Relaxed structures from a DFT study of C on B's site next to O on N's site in BN (F-43m)

They can include metastable forms, forms that only their symmetry keeps from distorting, and reference structures, such as a clean host or a free molecule. Many lattices were held, and may come from another functional. Learned potentials proposed many of the starting structures, and made any amorphous part.

A supercell with the defect (107 B, 1 C, 107 N and 1 O atoms), relaxed in r2SCAN:
216
Lattice="0 10.8294 0 -10.8294 0 0 0 0 10.8294" pbc="T T T"
B -10.827 0.001 -0.001
B -9.016 1.804 0.004
B -5.409 1.793 0.006
B -1.799 1.804 0.001
B -7.2 3.588 0.022
B -3.597 3.604 0.006
B -5.392 5.395 0.022
B -1.8 5.413 0
B -3.608 7.212 0.004
B -1.806 9.023 -0.001
B -7.218 10.825 0
B -3.608 10.824 0.001
N -9.925 0.901 0.901
N -6.314 0.892 0.908
N -2.704 0.899 0.904
N -8.115 2.688 0.921
N -4.505 2.7 0.909
N -0.895 2.707 0.902
N -9.912 4.512 0.892
N -6.305 4.5 0.927
N -2.697 4.509 0.908
N -8.117 6.312 0.896
N -4.493 6.31 0.922
N -0.894 6.316 0.896
N -9.924 8.119 0.896
N -6.317 8.108 0.892
N -2.706 8.12 0.901
N -8.121 9.919 0.896
N -4.512 9.919 0.902
N -0.902 9.926 0.9
B -1.804 -0.001 1.804
B -10.826 1.805 1.804
B -7.216 1.796 1.814
B -3.606 1.802 1.808
B -9.016 3.605 1.806
B -5.409 3.604 1.817
B -1.799 3.609 1.806
B -10.822 5.414 1.799
B -7.211 5.407 1.81
B -3.6 5.412 1.814
B -9.021 7.217 1.799
B -5.41 7.212 1.806
B -1.803 7.219 1.802
B -7.219 9.017 1.799
B -3.61 9.021 1.804
B 0 9.025 1.8
B -9.023 10.828 1.802
B -5.413 10.824 1.806
N -8.12 0.898 2.711
N -4.511 0.899 2.711
N -0.901 0.903 2.707
N -9.925 2.708 2.708
N -6.314 2.702 2.717
N -2.704 2.706 2.711
N -8.12 4.511 2.71
N -4.507 4.509 2.717
N -0.897 4.512 2.706
N -9.925 6.317 2.703
N -6.316 6.316 2.71
N -2.703 6.315 2.711
N -8.122 8.12 2.703
N -4.513 8.12 2.708
N -0.904 8.123 2.702
N -9.928 9.928 2.702
N -6.317 9.922 2.706
N -2.708 9.926 2.707
B -7.22 0.001 3.608
B -3.61 -0.001 3.61
B -0.001 0.003 3.607
B -9.023 1.807 3.611
B -5.413 1.804 3.615
B -1.804 1.806 3.61
B -10.827 3.61 3.609
B -7.218 3.61 3.615
B -3.608 3.609 3.615
B -9.024 5.415 3.607
B -5.415 5.413 3.614
B -1.806 5.415 3.608
B -7.219 7.22 3.607
B -3.612 7.219 3.611
B -0.004 7.222 3.601
B -9.026 9.029 3.601
B -5.415 9.023 3.609
B -1.808 9.026 3.607
N -9.928 0.907 4.511
N -6.317 0.904 4.517
N -2.708 0.903 4.513
N -8.121 2.713 4.52
N -4.512 2.707 4.52
N -0.901 2.709 4.513
N -9.928 4.515 4.511
N -6.32 4.515 4.52
N -2.709 4.512 4.517
N -8.126 6.321 4.509
N -4.518 6.316 4.52
N -0.911 6.319 4.503
N -9.935 8.13 4.5
N -6.32 8.123 4.511
N -2.712 8.123 4.511
N -8.125 9.936 4.503
N -4.514 9.926 4.513
N -0.906 9.93 4.509
B -9.026 0.008 5.41
B -5.415 0.001 5.416
B -1.808 0.003 5.413
B -7.219 1.81 5.422
B -3.61 1.805 5.418
B 0 1.809 5.414
B -9.026 3.618 5.42
B -5.417 3.612 5.424
B -1.806 3.61 5.416
B -7.225 5.42 5.419
B -3.615 5.414 5.422
B -0.015 5.42 5.399
B -9.037 7.233 5.394
B -5.422 7.221 5.42
B -1.813 7.222 5.41
B -7.225 9.04 5.399
B -3.614 9.025 5.414
B -0.007 9.031 5.408
N -8.122 0.907 6.319
N -4.513 0.901 6.319
N -0.904 0.907 6.316
N -9.924 2.714 6.32
N -6.317 2.717 6.331
N -2.706 2.708 6.319
N -8.125 4.539 6.336
N -4.522 4.512 6.331
N -0.903 4.515 6.316
N -9.961 6.328 6.283
N -6.344 6.32 6.336
N -2.712 6.317 6.319
N -4.519 8.119 6.32
N -0.914 8.13 6.309
N -8.132 8.155 6.283
N -9.935 9.939 6.309
N -6.32 9.928 6.316
N -2.712 9.928 6.316
B -7.219 0.002 7.219
B -0.004 0.008 7.217
B -9.021 1.81 7.222
B -5.41 1.804 7.227
B -1.803 1.807 7.22
B -10.824 3.617 7.218
B -7.219 3.625 7.239
B -3.608 3.605 7.227
B -9.066 5.445 7.179
B -5.43 5.415 7.239
B -1.807 5.415 7.219
B -3.615 7.217 7.222
B -0.02 7.233 7.206
B -7.25 7.26 7.179
B -9.037 9.045 7.206
B -5.422 9.019 7.217
B -1.813 9.029 7.217
B -3.612 10.828 7.22
O -8.306 6.499 7.94
N -9.925 0.907 8.122
N -6.316 0.899 8.123
N -2.703 0.898 8.123
N -8.116 2.713 8.127
N -4.493 2.688 8.129
N -0.894 2.713 8.123
N -9.908 4.538 8.119
N -2.704 4.511 8.124
N -4.518 6.311 8.127
N -0.905 6.321 8.118
N -6.344 8.103 8.119
N -2.712 8.12 8.122
N -9.961 8.156 8.111
N -8.126 9.93 8.118
N -4.518 9.919 8.123
N -0.911 9.936 8.12
N -6.288 4.483 8.176
B -9.024 0.002 9.024
B -1.806 0.002 9.024
B -10.822 1.81 9.025
B -7.211 1.799 9.032
B -3.6 1.796 9.027
B -9.004 3.625 9.024
B -5.392 3.587 9.044
B -1.8 3.61 9.026
B -10.825 5.42 9.019
B -3.604 5.407 9.032
B -5.43 7.2 9.024
B -1.807 7.22 9.024
B -9.066 7.261 8.994
B -7.225 9.02 9.019
B -3.615 9.017 9.025
B -0.015 9.04 9.019
B -5.415 10.825 9.026
C -6.988 5.185 9.253
N -8.12 0.899 9.928
N -4.507 0.892 9.93
N -0.897 0.904 9.927
N -9.912 2.717 9.927
N -6.305 2.682 9.939
N -2.697 2.702 9.93
N -4.487 4.5 9.939
N -0.894 4.515 9.924
N -9.908 6.32 9.901
N -2.704 6.315 9.928
N -8.125 8.103 9.9
N -4.522 8.107 9.927
N -0.903 8.123 9.924
N -9.928 9.928 9.924
N -6.32 9.919 9.924
N -2.709 9.922 9.927
N -8.068 4.484 9.955
N -6.288 6.263 9.956
B -10.819 3.612 10.827
B -9.004 5.415 10.814
B -10.824 7.222 10.822
B -7.22 7.2 10.814
B -9.026 9.019 10.821
B -5.417 9.015 10.827

A supercell with the defect (108 B, 107 N and 1 O atoms, charge +1), relaxed in r2SCAN:
216
Lattice="0 10.8294 0 -10.8294 0 0 0 0 10.8294" pbc="T T T"
B -3.613 0.001 0.001
B -0.048 0.048 0.048
B -5.414 1.806 -0.001
B -1.812 1.813 0.006
B -7.219 3.61 -0.001
B -3.611 3.611 0.001
B -0.001 3.613 0.001
B -9.023 5.412 0.001
B -5.413 5.414 0.001
B -1.805 5.414 -0.001
B -7.212 7.212 0.006
B -3.61 7.219 -0.001
B -8.976 8.976 0.048
B -5.411 9.023 0.001
N -9.93 0.896 0.896
N -6.32 0.9 0.9
N -2.708 0.903 0.903
N -8.124 2.704 0.9
N -4.513 2.707 0.902
N -0.903 2.708 0.903
N -9.927 4.512 0.902
N -6.318 4.511 0.902
N -2.707 4.513 0.902
N -8.121 6.316 0.903
N -4.511 6.318 0.902
N -0.9 6.32 0.9
N -9.924 8.128 0.896
N -6.317 8.121 0.903
N -2.704 8.125 0.9
N -8.128 9.924 0.896
N -4.512 9.927 0.902
N -0.896 9.93 0.896
B -5.414 0 1.805
B -1.813 0.007 1.812
B -7.22 1.805 1.804
B -3.612 1.807 1.807
B -0.006 1.813 1.812
B -9.025 3.61 1.805
B -5.415 3.61 1.805
B -1.807 3.613 1.807
B -7.217 5.412 1.807
B -3.609 5.415 1.805
B 0.001 5.414 1.805
B -9.018 7.212 1.812
B -5.412 7.217 1.807
B -1.804 7.22 1.804
B -10.827 9.027 1.812
B -7.212 9.018 1.812
B -3.61 9.025 1.805
B -9.026 10.828 1.812
N -8.124 0.9 2.704
N -4.513 0.902 2.706
N -0.903 0.903 2.708
N -9.928 2.706 2.706
N -6.318 2.706 2.706
N -2.708 2.708 2.707
N -8.122 4.511 2.706
N -4.512 4.512 2.707
N -0.902 4.513 2.706
N -9.926 6.318 2.706
N -6.317 6.317 2.707
N -2.706 6.318 2.706
N -8.121 8.121 2.708
N -4.511 8.122 2.706
N -0.9 8.124 2.704
N -9.927 9.927 2.707
N -6.319 9.926 2.706
N -2.706 9.928 2.706
B -7.219 0 3.61
B -3.611 0.001 3.61
B -0.001 0.001 3.612
B -9.025 1.805 3.61
B -5.415 1.806 3.609
B -1.807 1.807 3.612
B -7.219 3.61 3.609
B -3.61 3.611 3.61
B -0.001 3.611 3.61
B -9.023 5.414 3.61
B -5.414 5.414 3.61
B -1.805 5.415 3.609
B -7.217 7.217 3.612
B -3.609 7.219 3.609
B 0.001 7.219 3.61
B -9.023 9.023 3.612
B -5.413 9.024 3.61
B -1.805 9.025 3.61
N -9.927 0.902 4.512
N -6.318 0.902 4.511
N -2.707 0.902 4.513
N -8.122 2.707 4.511
N -4.512 2.707 4.512
N -0.902 2.707 4.513
N -9.927 4.512 4.512
N -6.317 4.512 4.512
N -2.707 4.512 4.512
N -8.122 6.318 4.513
N -4.512 6.317 4.512
N -0.902 6.318 4.511
N -9.927 8.122 4.512
N -6.318 8.122 4.513
N -2.707 8.122 4.511
N -8.122 9.927 4.512
N -4.512 9.927 4.512
N -0.902 9.927 4.512
B -9.023 0.001 5.411
B -5.413 0.001 5.413
B -1.805 0 5.414
B -7.217 1.807 5.411
B -3.609 1.806 5.414
B 0.001 1.805 5.414
B -9.023 3.611 5.413
B -5.414 3.611 5.413
B -1.805 3.61 5.414
B -7.219 5.415 5.414
B -3.61 5.414 5.413
B -0.001 5.414 5.413
B -9.025 7.219 5.414
B -5.415 7.219 5.414
B -1.807 7.217 5.411
B -7.219 9.025 5.414
B -3.611 9.024 5.413
B -0.001 9.023 5.411
N -8.121 0.903 6.316
N -4.511 0.902 6.317
N -0.9 0.9 6.32
N -9.926 2.706 6.318
N -6.317 2.708 6.316
N -2.706 2.706 6.318
N -8.122 4.513 6.317
N -4.512 4.512 6.317
N -0.902 4.511 6.317
N -9.928 6.318 6.318
N -6.318 6.318 6.318
N -2.708 6.317 6.316
N -8.124 8.125 6.32
N -4.513 8.122 6.317
N -0.903 8.121 6.316
N -9.927 9.927 6.317
N -6.318 9.928 6.318
N -2.706 9.926 6.318
B -7.211 0.007 7.211
B -3.61 0 7.219
B -9.018 1.813 7.211
B -5.412 1.807 7.217
B -1.804 1.805 7.219
B -7.217 3.613 7.217
B -3.609 3.61 7.218
B 0.001 3.61 7.219
B -9.025 5.414 7.219
B -5.415 5.415 7.218
B -1.807 5.412 7.217
B -7.22 7.22 7.219
B -3.612 7.217 7.217
B -0.006 7.212 7.211
B -9.026 9.027 7.212
B -5.414 9.025 7.219
B -1.812 9.018 7.211
B -10.827 10.828 7.212
N -9.924 0.896 8.128
N -6.316 0.903 8.121
N -2.704 0.9 8.124
N -8.121 2.708 8.121
N -4.511 2.707 8.122
N -0.9 2.704 8.124
N -9.927 4.512 8.122
N -6.318 4.513 8.122
N -2.707 4.511 8.122
N -8.124 6.32 8.124
N -4.513 6.318 8.122
N -0.903 6.316 8.121
N -9.93 8.128 8.128
N -6.32 8.125 8.124
N -2.708 8.121 8.121
N -8.128 9.93 8.128
N -4.512 9.927 8.122
N -0.896 9.924 8.128
B -8.975 0.049 8.975
B -5.411 0.001 9.023
B -10.827 1.812 9.026
B -7.211 1.813 9.018
B -3.61 1.805 9.024
B -9.023 3.613 9.023
B -5.413 3.611 9.023
B -1.805 3.61 9.024
B -7.219 5.414 9.024
B -3.611 5.414 9.023
B -0.001 5.412 9.023
B -9.026 7.213 9.026
B -5.414 7.219 9.024
B -1.813 7.212 9.018
B -7.212 9.027 9.026
B -3.613 9.023 9.023
B -0.048 8.976 8.976
B -1.812 10.827 9.026
N -8.128 0.896 9.924
N -4.512 0.902 9.927
N -0.896 0.896 9.93
N -9.927 2.708 9.927
N -6.318 2.706 9.926
N -2.706 2.706 9.927
N -8.122 4.512 9.927
N -4.512 4.512 9.927
N -0.902 4.512 9.927
N -9.927 6.317 9.927
N -6.319 6.318 9.927
N -2.706 6.318 9.926
N -8.128 8.128 9.93
N -4.512 8.122 9.927
N -0.896 8.128 9.924
O -9.927 9.927 9.927
N -6.317 9.927 9.927
N -2.708 9.927 9.927
B -9.026 1.812 10.827
B -10.827 7.212 10.827
B -1.812 9.027 10.827
B -7.212 10.828 10.827
